Relaxed crystal structures

AgSc2O2(PO4) (P42/mcm), relaxed in r2SCAN+rVV10:
{"group": "P4_2/mcm", "cell": {"a": 5.217, "c": 8.74}, "sites": [["Ag", "2b", 0, 0, 0.25], ["Sc", "4f", 0, 0.5, 0], ["P", "2d", 0.5, 0.5, 0.25], ["O", "4i", 0.1793, 0.1793, 0], ["O", "8o", 0.3253, 0.3253, 0.3488]]}

AgSc2O2(PO4) (P212121), relaxed in r2SCAN+rVV10:
{"group": "P2_12_12_1", "cell": {"a": 10.562, "b": 5.492, "c": 8.177}, "sites": [["Sc", "4a", 0.0784, 0.1819, 0.2262], ["Sc", "4a", 0.121, 0.6833, 0.5531], ["Ag", "4a", 0.1148, 0.6978, 0.9796], ["P", "4a", 0.1621, 0.1838, 0.7875], ["O", "4a", 0.0442, -0.0769, 0.4], ["O", "4a", 0.0417, 0.4461, 0.3971], ["O", "4a", 0.0187, 0.1689, 0.7694], ["O", "4a", 0.2198, -0.0696, 0.7438], ["O", "4a", 0.1922, 0.2423, 0.9694], ["O", "4a", 0.2193, 0.3828, 0.6782]]}

AgSc2O2(PO4) (P21/c), relaxed in r2SCAN+rVV10:
{"group": "P2_1/c", "cell": {"a": 5.509, "b": 8.183, "c": 10.68, "beta": 98.98}, "sites": [["Sc", "4e", 0.7728, 0.9769, 0.0776], ["Sc", "4e", 0.2844, 0.3027, 0.1216], ["Ag", "4e", 0.2725, 0.7286, 0.1162], ["P", "4e", 0.7886, 0.5384, 0.1616], ["O", "4e", 0.018, 0.1521, 0.0369], ["O", "4e", 0.4976, 0.1439, 0.0511], ["O", "4e", 0.7573, 0.52, 0.0181], ["O", "4e", 0.0575, 0.4945, 0.2202], ["O", "4e", 0.7403, 0.7206, 0.1917], ["O", "4e", 0.6066, 0.4302, 0.2189]]}

AgSc2O2(PO4) (P-1), relaxed in r2SCAN+rVV10:
{"group": "P-1", "cell": {"a": 6.692, "b": 6.675, "c": 5.574, "alpha": 89.61, "beta": 105.12, "gamma": 76.45}, "sites": [["Ag", "1b", 0, 0, 0.5], ["Ag", "1g", 0, 0.5, 0.5], ["Sc", "2i", 0.2219, 0.0745, 0.0518], ["Sc", "2i", 0.2248, 0.5702, 0.0492], ["P", "2i", 0.4523, 0.259, 0.6293], ["O", "2i", 0.9101, 0.145, 0.133], ["O", "2i", 0.9278, 0.6437, 0.128], ["O", "2i", 0.3205, 0.2903, 0.3543], ["O", "2i", 0.4156, 0.0791, 0.7742], ["O", "2i", 0.4186, 0.4575, 0.7722], ["O", "2i", 0.6955, 0.2025, 0.6609]]}

AgSc2O2(PO4) (P-1), relaxed in r2SCAN+rVV10:
{"group": "P-1", "cell": {"a": 5.569, "b": 5.562, "c": 9.11, "alpha": 96.37, "beta": 78.25, "gamma": 119.92}, "sites": [["Sc", "1a", 0, 0, 0], ["Sc", "2i", 0.6316, 0.3095, -0.0031], ["Sc", "1f", 0.5, 0, 0.5], ["Ag", "2i", 0.2157, 0.3302, 0.3535], ["P", "2i", 0.8938, 0.6637, 0.3193], ["O", "2i", 0.9482, 0.6595, 0.143], ["O", "2i", 0.651, 0.0187, 0.1005], ["O", "2i", 0.2877, 0.3378, 0.1064], ["O", "2i", 0.7701, 0.3691, 0.377], ["O", "2i", 0.6863, 0.7733, 0.3752], ["O", "2i", 0.1763, 0.8571, 0.3716]]}

AgSc2O2(PO4) (P2/m), relaxed in r2SCAN+rVV10:
{"group": "P2/m", "cell": {"a": 27.036, "b": 6.503, "c": 5.672, "beta": 91.54}, "sites": [["Ag", "1a", 0, 0, 0], ["Ag", "1b", 0, 0.5, 0], ["Ag", "2k", 0, 0.2501, 0.5], ["Ag", "2m", 0.2047, 0, 0.9878], ["Ag", "2n", 0.2053, 0.5, 0.958], ["Sc", "2m", 0.1168, 0, 0.3502], ["Sc", "2n", 0.1166, 0.5, 0.3463], ["Sc", "4o", 0.1097, 0.2487, 0.8453], ["Sc", "2m", 0.3173, 0, 0.5928], ["Sc", "2n", 0.3177, 0.5, 0.8581], ["Sc", "2n", 0.4385, 0.5, 0.1196], ["Sc", "2m", 0.4387, 0, 0.3645], ["P", "2m", 0.3147, 0, 0.1021], ["P", "2n", 0.314, 0.5, 0.35], ["P", "2n", 0.439, 0.5, 0.619], ["P", "2m", 0.4386, 0, 0.8647], ["O", "2m", 0.0759, 0, 0.0155], ["O", "2n", 0.0759, 0.5, 0.0139], ["O", "4o", 0.077, 0.2498, 0.505], ["O", "2m", 0.1505, 0, 0.6929], ["O", "2n", 0.1503, 0.5, 0.6909], ["O", "4o", 0.1517, 0.2513, 0.1773], ["O", "4o", 0.315, 0.1798, 0.9252], ["O", "4o", 0.3127, 0.3199, 0.5253], ["O", "2m", 0.2719, 0, 0.2695], ["O", "2n", 0.2731, 0.5, 0.1629], ["O", "2m", 0.3605, 0, 0.2713], ["O", "2n", 0.3607, 0.5, 0.1988], ["O", "4o", 0.4391, 0.3178, 0.4484], ["O", "4o", 0.4385, 0.1821, 0.0355], ["O", "2n", 0.3946, 0.5, 0.7811], ["O", "2m", 0.3945, 0, 0.6891], ["O", "2n", 0.483, 0.5, 0.7935], ["O", "2m", 0.483, 0, 0.7034]]}

AgSc2O2(PO4) (P-1), relaxed in r2SCAN+rVV10:
{"group": "P-1", "cell": {"a": 6.471, "b": 5.575, "c": 7.763, "alpha": 90.71, "beta": 121.09, "gamma": 79.99}, "sites": [["Sc", "2i", 0.158, 0.2217, 0.046], ["Sc", "2i", 0.2433, 0.7153, 0.4083], ["Ag", "2i", 0.2308, 0.7012, 0.8386], ["P", "2i", 0.3205, 0.1937, 0.6828], ["O", "2i", 0.071, 0.979, 0.1862], ["O", "2i", 0.091, 0.5017, 0.1887], ["O", "2i", 0.0434, 0.2375, 0.5373], ["O", "2i", 0.4426, 0.9251, 0.6854], ["O", "2i", 0.3784, 0.241, 0.8989], ["O", "2i", 0.4323, 0.3694, 0.6152]]}

AgSc2O2(PO4) (C2/c), relaxed in r2SCAN+rVV10:
{"group": "C2/c", "cell": {"a": 11.354, "b": 7.432, "c": 6.069, "beta": 111.67}, "sites": [["Ag", "4e", 0.5, 0.1118, 0.25], ["P", "4e", 0.5, 0.3101, 0.75], ["Sc", "8f", 0.2663, 0.4023, 0.1833], ["O", "8f", 0.2911, 0.1301, 0.1814], ["O", "8f", 0.399, 0.4305, 0.5642], ["O", "8f", 0.4229, 0.1905, 0.8517]]}

AgSc2O2(PO4) (Pna21), relaxed in r2SCAN+rVV10:
{"group": "Pna2_1", "cell": {"a": 10.199, "b": 8.503, "c": 5.355}, "sites": [["Sc", "4a", 0.0867, 0.979, 0.19], ["Sc", "4a", 0.1084, 0.3007, 0.6855], ["Ag", "4a", 0.1272, 0.7218, 0.6858], ["P", "4a", 0.1715, 0.5276, 0.183], ["O", "4a", 0.0349, 0.1485, 0.932], ["O", "4a", 0.0314, 0.1495, 0.445], ["O", "4a", 0.0228, 0.5098, 0.1805], ["O", "4a", 0.2276, 0.4694, 0.9295], ["O", "4a", 0.203, 0.7036, 0.2172], ["O", "4a", 0.2319, 0.4335, 0.4026]]}

AgSc2O2(PO4) (P-1), relaxed in r2SCAN+rVV10:
{"group": "P-1", "cell": {"a": 5.535, "b": 5.584, "c": 8.921, "alpha": 73, "beta": 93.4, "gamma": 96.9}, "sites": [["Sc", "2i", 0.2556, 0.9309, 0.093], ["Sc", "2i", 0.7931, 0.9939, 0.2897], ["Ag", "2i", 0.748, 0.5066, 0.0818], ["P", "2i", 0.334, 0.3172, 0.3471], ["O", "2i", 0.5841, 0.1476, 0.0867], ["O", "2i", 0.8954, 0.8387, 0.1246], ["O", "2i", 0.157, 0.1614, 0.2537], ["O", "2i", 0.5828, 0.2167, 0.3689], ["O", "2i", 0.2142, 0.2733, 0.5046], ["O", "2i", 0.3557, 0.5984, 0.2536]]}

AgSc2O2(PO4) (P21), relaxed in r2SCAN+rVV10:
{"group": "P2_1", "cell": {"a": 6.382, "b": 5.485, "c": 7.811, "beta": 121.11}, "sites": [["Sc", "2a", 0.1546, 0.2107, 0.0373], ["Sc", "2a", 0.268, 0.69, 0.4026], ["Ag", "2a", 0.2174, 0.688, 0.8232], ["P", "2a", 0.3069, 0.1742, 0.6826], ["O", "2a", 0.0898, 0.9432, 0.1928], ["O", "2a", 0.0699, 0.4659, 0.1779], ["O", "2a", 0.0303, 0.1715, 0.5486], ["O", "2a", 0.4289, 0.9325, 0.6703], ["O", "2a", 0.3801, 0.2165, 0.9033], ["O", "2a", 0.4223, 0.3737, 0.6151]]}

AgSc2O2(PO4) (P21/c), relaxed in r2SCAN+rVV10:
{"group": "P2_1/n", "cell": {"a": 5.584, "b": 11.956, "c": 7.158, "beta": 96.21}, "sites": [["Sc", "4e", 0.7587, 0.9432, 0.0768], ["Sc", "4e", 0.3157, 0.0857, 0.3578], ["Ag", "4e", 0.1897, 0.8025, 0.8738], ["P", "4e", 0.844, 0.1812, 0.5984], ["O", "4e", 0.0526, 0.0477, 0.1596], ["O", "4e", 0.5188, 0.0521, 0.1569], ["O", "4e", 0.8145, 0.2684, 0.4408], ["O", "4e", 0.0981, 0.1249, 0.6057], ["O", "4e", 0.8141, 0.2381, 0.787], ["O", "4e", 0.6503, 0.0887, 0.5558]]}

AgSc2O2(PO4) (P-1), relaxed in r2SCAN+rVV10:
{"group": "P-1", "cell": {"a": 6.267, "b": 6.594, "c": 11.957, "alpha": 82.97, "beta": 75.06, "gamma": 89.86}, "sites": [["Ag", "2i", 0.0725, 0.3958, 0.0981], ["Ag", "2i", 0.424, 0.5973, 0.9029], ["Sc", "2i", 0.0619, 0.8905, 0.1166], ["Sc", "2i", 0.0758, 0.467, 0.6248], ["Sc", "2i", 0.3027, 0.9676, 0.6254], ["Sc", "2i", 0.4235, 0.0905, 0.8869], ["P", "2i", 0.163, 0.0296, 0.3516], ["P", "2i", 0.4808, 0.5477, 0.3524], ["O", "2i", 0.0091, 0.1486, 0.6094], ["O", "2i", 0.01, 0.2141, 0.3638], ["O", "2i", 0.0128, 0.6135, 0.2106], ["O", "2i", 0.1327, 0.1668, 0.9905], ["O", "2i", 0.2272, 0.9815, 0.7914], ["O", "2i", 0.2395, 0.52, 0.4261], ["O", "2i", 0.2781, 0.0253, 0.2207], ["O", "2i", 0.3339, 0.0204, 0.4237], ["O", "2i", 0.3727, 0.8324, 0.012], ["O", "2i", 0.3783, 0.6441, 0.6407], ["O", "2i", 0.3881, 0.2945, 0.6047], ["O", "2i", 0.4859, 0.6179, 0.2235]]}

NaSc2O2(PO4) (P21/c), no spin, relaxed in r2SCAN+rVV10:
{"group": "P2_1/c", "cell": {"a": 5.462, "b": 8.237, "c": 10.511, "beta": 98.91}, "sites": [["Sc", "4e", 0.7732, 0.9803, 0.0778], ["Sc", "4e", 0.2826, 0.3009, 0.1171], ["Na", "4e", 0.2888, 0.7135, 0.1115], ["P", "4e", 0.79, 0.5325, 0.1653], ["O", "4e", 0.0127, 0.1551, 0.0287], ["O", "4e", 0.5004, 0.1486, 0.0424], ["O", "4e", 0.7551, 0.5141, 0.0193], ["O", "4e", 0.0666, 0.4961, 0.2203], ["O", "4e", 0.7335, 0.7114, 0.1963], ["O", "4e", 0.6158, 0.4204, 0.2258]]}

NaSc2O2(PO4) (P-1), no spin, relaxed in r2SCAN+rVV10:
{"group": "P-1", "cell": {"a": 6.293, "b": 6.437, "c": 11.743, "alpha": 84.86, "beta": 74.86, "gamma": 90.06}, "sites": [["Na", "2i", 0.3013, 0.3728, 0.1229], ["Na", "2i", 0.1906, 0.6409, 0.8702], ["Sc", "2i", 0.0631, 0.8689, 0.1098], ["Sc", "2i", 0.0719, 0.4727, 0.6307], ["Sc", "2i", 0.3011, 0.9793, 0.6247], ["Sc", "2i", 0.4174, 0.1057, 0.8954], ["P", "2i", 0.166, 0.0208, 0.3511], ["P", "2i", 0.4828, 0.5374, 0.3458], ["O", "2i", 0.006, 0.1585, 0.6098], ["O", "2i", 0.0125, 0.2085, 0.3622], ["O", "2i", 0.0187, 0.5854, 0.201], ["O", "2i", 0.127, 0.1859, 1.002], ["O", "2i", 0.2232, 0.9955, 0.7939], ["O", "2i", 0.244, 0.5138, 0.4214], ["O", "2i", 0.2835, 0.0153, 0.2186], ["O", "2i", 0.3332, 0.0151, 0.4254], ["O", "2i", 0.3777, 0.8174, 0.0002], ["O", "2i", 0.3741, 0.6576, 0.6465], ["O", "2i", 0.3861, 0.3015, 0.6083], ["O", "2i", 0.4952, 0.5921, 0.2139]]}
